Trigonal LaH2Br from first principles

This crystal was built from LaH2I (R-3m; itself a constructed crystal) by replacing I by Br.

The geometry is from r2SCAN+D3(BJ) (VASP, 520 eV cutoff) under symmetry constraints. Single-point runs followed with the hybrid HSE06+D3(BJ) (VASP). Values from rev-vdW-DF2 (VASP) follow a separate relaxation.

Computing times, on virtual CPUs of a shared Intel Xeon server
Method | k-points | One run
r2SCAN+D3(BJ) (VASP) | 7×7×7 | 6.1 min on 1 CPU
rev-vdW-DF2 (VASP) | 7×7×7 | 2.9 min on 1 CPU
r2SCAN+rVV10 (VASP) | 7×7×7 | 5.8 min on 4 CPUs
DD-r2SCANH (VASP) | 4×4×4 | 2.6 min on 12 CPUs
HSE06+D3(BJ) (VASP) | 4×4×4 | 4.5 min on 12 CPUs
RPA@r2SCAN (VASP) | n/a | 24 min on 16 CPUs
One run is the wall time to compute the 8-atom cell from scratch, at fixed geometry with those k-points, plus any analysis of its bands, orbitals and charges, which differs between methods. One run of DD-r2SCANH (VASP) leaves out the run for its permittivity. Semilocal runs correct the energies, forces and stresses of HSE06+D3(BJ) (VASP) for a coarse k-mesh, and a single run's time leaves them out. The RPA's time for a cell covers about twenty starts of its program, on the primitive cell and several k-meshes, which count as one run.

The formation energy's elemental references include the Br2 molecule. The HSE06+D3(BJ) k-mesh is coarse, which can put its gap about 0.05 eV off.

Property | r2SCAN+D3(BJ) | HSE06+D3(BJ) | rev-vdW-DF2
Band gap (eV) | 2.67 | 3.18 | 2.29
Formation energy (eV/atom) | −1.374 | n/a | −1.243
Volume per atom (Å³) | 18.52 | n/a | 18.49
Bulk modulus (GPa) | 34 | n/a | 33
Harmonic-mean electron mass (m_e) | 2.414 | 1.835 | 2.901
Harmonic-mean hole mass (m_e) | 0.56 | 0.46 | 0.61

In r2SCAN+D3(BJ) the gap is indirect; the valence edge is mainly H s and La f; the conduction edge is mainly La f and La d. VdW-DF2 in the program VASP disagrees on the volume per atom, giving 20.09 Å³. The machine-learned potential PET-OMAD-S+D3(BJ) disagrees on the volume per atom, giving 17.12 Å³.

At 0 K, rev-vdW-DF2 finds no imaginary vibration at the zone centre. The RPA's numerical error is about 5 meV per atom in a crystal with a clear gap and 15 in one without, or at times three times that, so it doesn't resolve smaller differences. In RPA@r2SCAN (VASP), at the r2SCAN+D3(BJ) geometry, this crystal's formation energy from the elements is −1.243 eV/atom.

data_LaH2Br
_symmetry_space_group_name_H-M 'R-3m'
_symmetry_Int_Tables_number 166
_cell_length_a 4.028
_cell_length_b 4.028
_cell_length_c 31.641
_cell_angle_alpha 90
_cell_angle_beta 90
_cell_angle_gamma 120
loop_
_atom_site_label
_atom_site_fract_x
_atom_site_fract_y
_atom_site_fract_z
H1 0 0 0.1881
H2 0 0 0.4526
Br1 0 0 0.2841
La1 0 0 0.1119